Relaxed structures from a DFT study of the aqueous cleavage of the Si-C bond of SiF3-CH3 (a cluster model of a low-k organosilicate) by HF; 6 further explicit waters

They can include metastable forms and fragments. Learned potentials proposed many of the starting structures.

The reactants' complex (1 C, 4 F, 16 H, 6 O and 1 Si atoms, singlet), relaxed in B3LYP-D4 in a continuum of water:
28
pbc="F F F"
F 0.743 -1.262 -3.899
Si 0.668 -0.121 -2.772
F -0.136 -0.815 -1.58
F -0.304 0.978 -3.407
C 2.325 0.482 -2.334
F 0.007 2.05 -0.617
O -0.305 -2.642 1.027
O -2.294 -0.745 1.299
O -0.834 0.69 3.109
O 1.072 1.234 1.315
O -2.489 1.089 -0.684
O 2.021 -1.225 0.964
H 2.935 -0.354 -1.959
H 2.814 0.899 -3.229
H 2.263 1.259 -1.561
H 0.512 1.656 0.295
H 1.201 -1.784 0.962
H -2.424 -0.099 0.553
H -3.177 -1.081 1.516
H -1.042 -1.99 1.113
H -1.455 0.179 2.531
H -1.337 1.463 3.407
H 0.373 1.086 2.017
H -0.367 -3.198 1.818
H -3.089 1.81 -0.445
H -1.588 1.492 -0.682
H 1.463 0.328 1.138
H 2.443 -1.38 0.105

The products' complex (1 C, 4 F, 16 H, 6 O and 1 Si atoms, singlet), relaxed in B3LYP-D4 in a continuum of water:
28
pbc="F F F"
F 3.156 0.265 -2.265
Si 1.785 0.462 -1.414
F 2.546 1.555 -0.373
F 1.579 -0.567 -0.16
C -0.32 -3.46 0.834
F 0.988 -0.677 -2.42
O 0.696 1.646 -1.846
O -0.983 2.748 -0.003
O -1.866 0.382 0.562
O -0.033 -0.134 2.251
O -1.612 -1.096 -1.541
O 1.078 2.335 1.911
H 0.56 -3.039 1.343
H -0.516 -4.473 1.214
H -1.193 -2.819 1.026
H 0.323 2.688 1.397
H 0.418 0.753 2.239
H 0.066 1.378 -2.533
H -1.546 3.465 -0.334
H -0.359 2.513 -0.734
H -1.148 0.108 1.261
H -1.627 1.338 0.305
H -1.748 -0.207 -0.269
H 0.582 -0.713 1.77
H -1.727 -2.026 -1.289
H -0.703 -1.043 -1.905
H 1.734 2.121 1.219
H -0.129 -3.503 -0.248

An intermediate (1 C, 4 F, 16 H, 6 O and 1 Si atoms, singlet), relaxed in B3LYP-D4 in a continuum of water:
28
pbc="F F F"
F -0.13 0.203 1.152
Si 1.345 -0.455 1.444
F 0.547 -1.959 1.793
F 2.059 -1.208 0.157
C 2.146 -0.4 3.118
F 2.058 1.027 0.89
O -2.967 0.708 -0.85
O -1.597 -1.267 -1.714
O 0.769 -0.505 -2.312
O -1.433 2.915 -0.742
O -1.296 -3.018 0.148
O 1.093 2.063 -1.402
H 2.768 0.492 3.272
H 2.77 -1.297 3.257
H 1.368 -0.431 3.899
H 1.529 1.796 -0.561
H -2.411 1.534 -0.799
H -2.137 -0.467 -1.347
H -0.648 -0.937 -1.958
H -1.5 -1.958 -0.964
H 0.871 0.456 -2.101
H 1.344 -0.945 -1.66
H -1.715 3.597 -1.371
H -3.273 0.546 0.056
H -2.11 -3.171 0.653
H -0.647 -2.662 0.797
H 1.709 2.669 -1.842
H -0.513 2.675 -1.014

An intermediate (1 C, 4 F, 16 H, 6 O and 1 Si atoms, singlet), relaxed in B3LYP-D4 in a continuum of water:
28
pbc="F F F"
F 2.36 -1.644 3.161
Si 0.983 -1.067 2.309
F -0.435 -0.631 1.31
F 0.254 -2.529 2.522
C 0.654 0.299 3.532
F -2.565 2.202 -1.171
O -0.173 -0.658 -2.665
O -0.628 1.808 0.172
O 1.456 0.71 -1.206
O 1.902 -0.864 0.91
O -1.261 -2.052 -0.821
O -2.027 0.911 -3.478
H 0.413 -0.143 4.513
H 1.567 0.9 3.671
H -0.168 0.967 3.24
H -0.699 0.968 0.679
H -0.614 -1.262 -1.955
H -2.273 1.448 -2.689
H 2.839 -1.074 1.035
H 0.15 1.642 -0.414
H 0.517 -0.1 -2.161
H 2.286 1.061 -1.564
H 1.693 0.126 -0.432
H -1.723 2.018 -0.577
H -0.919 -2.959 -0.767
H -0.966 -1.608 0.008
H -0.899 -0.018 -3.019
H -1.724 1.549 -4.143

An intermediate (1 C, 4 F, 16 H, 6 O and 1 Si atoms, singlet), relaxed in B3LYP-D4 in a continuum of water:
28
pbc="F F F"
F 1.178 0.708 2.456
Si 0.003 -0.373 1.873
F -0.91 -1.506 0.943
F 0.705 -1.642 2.75
C -1.385 0.048 3.08
F -0.4 0.819 0.655
O -0.405 -0.55 -2.743
O 0.937 2.812 -0.614
O 1.742 0.542 -1.792
O 1.479 -0.89 0.52
O -0.54 -2.718 -1.407
O -2.147 0.744 -1.39
H -1.923 -0.86 3.397
H -0.995 0.533 3.99
H -2.127 0.73 2.634
H 1.599 3.272 -0.075
H -0.43 -1.467 -2.264
H -1.143 0.005 -2.287
H 2.351 -0.889 0.946
H 1.573 1.472 -1.479
H 0.469 -0.113 -2.462
H 2.582 0.547 -2.276
H 1.582 -0.347 -0.304
H 0.458 2.227 0.01
H 0.28 -3.235 -1.417
H -0.607 -2.345 -0.496
H -2.311 1.655 -1.682
H -1.616 0.822 -0.566
